Relaxed structures from a DFT study of (CH3)3CNH2 adsorbed on Si-terminated hexagonal MoSi2(10-11)

They can include metastable forms and reference structures, such as a clean host or a free molecule. Learned potentials proposed many of the starting structures, and made any amorphous part.

A slab (C4H11Mo18NSi42), relaxed in rev-vdW-DF2 with the first 27 atoms held:
76
Lattice="10.3614 0 0 -1.1248 10.3002 0 0 0 25" pbc="T T F"
Si 4.466 0.665 6
Si 9.451 2.389 6.018
Si 7.545 4.098 6
Si 2.169 5.822 6.018
Si 0.262 7.532 6
Si 5.248 9.255 6.018
Si 1.502 1.751 6.596
Si 4.58 5.184 6.596
Si 7.659 8.617 6.596
Si 7.383 1.099 7.139
Mo 5.476 2.832 7.148
Si 0.1 4.532 7.139
Mo 8.555 6.265 7.148
Si 3.179 7.965 7.139
Mo 1.273 9.699 7.148
Mo 9.818 0.487 7.717
Mo 2.536 3.92 7.717
Mo 5.614 7.354 7.717
Si 3.408 1.566 8.296
Mo 8.417 3.292 8.287
Si 6.487 4.999 8.296
Mo 1.134 6.726 8.287
Si -0.796 8.433 8.296
Mo 4.213 10.159 8.287
Si 0.491 2.657 8.839
Si 3.57 6.09 8.839
Si 6.649 9.524 8.839
Si 1.39 0.372 9.369
Si 6.361 2.107 9.423
Si 4.468 3.802 9.375
Si 9.445 5.538 9.429
Si 7.549 7.238 9.372
Si 2.159 8.97 9.438
Si 8.767 1.479 10.074
Si 1.488 4.922 10.089
Si 4.57 8.341 10.082
Mo 2.348 2.562 10.47
Mo 5.423 5.984 10.471
Mo 8.492 9.423 10.489
Si 4.271 0.816 10.617
Si 7.356 4.266 10.586
Si 0.072 7.711 10.584
Mo 6.71 0.203 11.135
Mo 9.787 3.63 11.181
Mo 2.507 7.06 11.205
Mo 5.264 3.043 11.617
Mo 8.338 6.483 11.612
Mo 1.04 9.933 11.597
Si 0.297 1.276 11.819
Si 3.398 4.7 11.838
Si 6.47 8.16 11.838
Si 7.67 2.389 12.22
Si 0.374 5.86 12.239
Si 3.399 9.264 12.353
Si 8.762 0.022 12.838
Si 3.17 1.755 12.786
Si 1.464 3.461 12.823
Si 6.326 5.144 12.816
Si 4.615 6.845 12.776
Si 9.38 8.595 12.833
H 5.198 0.426 14.186
N 3.964 9.696 14.234
H 4.927 9.32 14.264
H 2.194 7.624 14.751
H 1.274 9.991 14.933
H 3.775 7.218 15.477
C 2.891 7.867 15.567
C 3.266 9.346 15.555
H 3.379 0.982 15.678
C 2.017 10.207 15.713
H 2.394 7.637 16.522
H 5.192 9.052 16.545
H 5.692 0.424 16.645
C 4.281 9.661 16.658
H 1.562 9.992 16.692
H 3.844 9.438 17.642

A slab (C4H11Mo18NSi42), relaxed in rev-vdW-DF2 with the first 27 atoms held:
76
Lattice="10.3614 0 0 -1.1248 10.3002 0 0 0 25" pbc="T T F"
Si 4.466 0.665 6
Si 9.451 2.389 6.018
Si 7.545 4.098 6
Si 2.169 5.822 6.018
Si 0.262 7.532 6
Si 5.248 9.255 6.018
Si 1.502 1.751 6.596
Si 4.58 5.184 6.596
Si 7.659 8.617 6.596
Si 7.383 1.099 7.139
Mo 5.476 2.832 7.148
Si 0.1 4.532 7.139
Mo 8.555 6.265 7.148
Si 3.179 7.965 7.139
Mo 1.273 9.699 7.148
Mo 9.818 0.487 7.717
Mo 2.536 3.92 7.717
Mo 5.614 7.354 7.717
Si 3.408 1.566 8.296
Mo 8.417 3.292 8.287
Si 6.487 4.999 8.296
Mo 1.134 6.726 8.287
Si -0.796 8.433 8.296
Mo 4.213 10.159 8.287
Si 0.491 2.657 8.839
Si 3.57 6.09 8.839
Si 6.649 9.524 8.839
Si 1.39 0.372 9.369
Si 6.361 2.107 9.423
Si 4.468 3.802 9.375
Si 9.445 5.538 9.429
Si 7.549 7.238 9.372
Si 2.159 8.97 9.438
Si 8.767 1.479 10.074
Si 1.488 4.922 10.089
Si 4.57 8.341 10.082
Mo 2.348 2.562 10.47
Mo 5.423 5.984 10.471
Mo 8.492 9.423 10.489
Si 4.271 0.816 10.616
Si 7.357 4.266 10.586
Si 0.073 7.711 10.585
Mo 6.71 0.203 11.136
Mo 9.787 3.629 11.181
Mo 2.508 7.06 11.204
Mo 5.264 3.042 11.617
Mo 8.338 6.484 11.612
Mo 1.039 9.933 11.597
Si 0.296 1.276 11.818
Si 3.398 4.7 11.837
Si 6.47 8.159 11.838
Si 7.67 2.389 12.22
Si 0.374 5.86 12.238
Si 3.397 9.266 12.351
Si 8.762 0.021 12.838
Si 3.171 1.754 12.786
Si 1.465 3.46 12.823
Si 6.327 5.142 12.816
Si 4.615 6.842 12.777
Si 9.382 8.596 12.833
H 5.216 0.409 14.197
N 3.963 9.681 14.235
H 4.918 9.287 14.262
H 2.06 7.718 14.689
H 1.304 10.128 14.981
H 3.605 7.171 15.399
C 2.772 7.881 15.513
C 3.255 9.328 15.55
H 3.511 1.027 15.743
C 2.073 10.271 15.754
H 2.259 7.656 16.459
H 5.163 8.857 16.504
H 5.787 0.265 16.677
C 4.3 9.526 16.653
H 1.619 10.062 16.734
H 3.858 9.296 17.633

A slab (C4H11Mo18NSi42), relaxed in rev-vdW-DF2 with the first 27 atoms held:
76
Lattice="10.3614 0 0 -1.1248 10.3002 0 0 0 25" pbc="T T F"
Si 4.466 0.665 6
Si 9.451 2.389 6.018
Si 7.545 4.098 6
Si 2.169 5.822 6.018
Si 0.262 7.532 6
Si 5.248 9.255 6.018
Si 1.502 1.751 6.596
Si 4.58 5.184 6.596
Si 7.659 8.617 6.596
Si 7.383 1.099 7.139
Mo 5.476 2.832 7.148
Si 0.1 4.532 7.139
Mo 8.555 6.265 7.148
Si 3.179 7.965 7.139
Mo 1.273 9.699 7.148
Mo 9.818 0.487 7.717
Mo 2.536 3.92 7.717
Mo 5.614 7.354 7.717
Si 3.408 1.566 8.296
Mo 8.417 3.292 8.287
Si 6.487 4.999 8.296
Mo 1.134 6.726 8.287
Si -0.796 8.433 8.296
Mo 4.213 10.159 8.287
Si 0.491 2.657 8.839
Si 3.57 6.09 8.839
Si 6.649 9.524 8.839
Si 1.39 0.372 9.369
Si 6.361 2.107 9.423
Si 4.468 3.802 9.375
Si 9.445 5.539 9.429
Si 7.549 7.238 9.372
Si 2.159 8.97 9.438
Si 8.767 1.479 10.074
Si 1.488 4.922 10.089
Si 4.57 8.341 10.082
Mo 2.348 2.562 10.47
Mo 5.423 5.984 10.472
Mo 8.492 9.423 10.489
Si 4.271 0.816 10.615
Si 7.357 4.266 10.586
Si 0.073 7.711 10.585
Mo 6.71 0.202 11.136
Mo 9.787 3.629 11.181
Mo 2.507 7.061 11.204
Mo 5.263 3.043 11.617
Mo 8.338 6.484 11.612
Mo 1.039 9.933 11.597
Si 0.297 1.276 11.818
Si 3.397 4.7 11.837
Si 6.469 8.159 11.838
Si 7.67 2.389 12.22
Si 0.374 5.86 12.239
Si 3.397 9.267 12.352
Si 8.762 0.021 12.837
Si 3.171 1.755 12.786
Si 1.466 3.46 12.823
Si 6.328 5.143 12.816
Si 4.614 6.842 12.779
Si 9.382 8.597 12.834
H 5.222 0.409 14.198
N 3.963 9.682 14.236
H 4.916 9.283 14.265
H 2.028 7.75 14.683
H 1.312 10.169 14.995
H 3.564 7.172 15.387
C 2.743 7.896 15.507
C 3.252 9.334 15.552
H 3.543 1.047 15.755
C 2.087 10.296 15.764
H 2.228 7.673 16.453
H 5.154 8.825 16.499
H 5.806 0.24 16.683
C 4.302 9.507 16.653
H 1.634 10.092 16.746
H 3.858 9.278 17.633
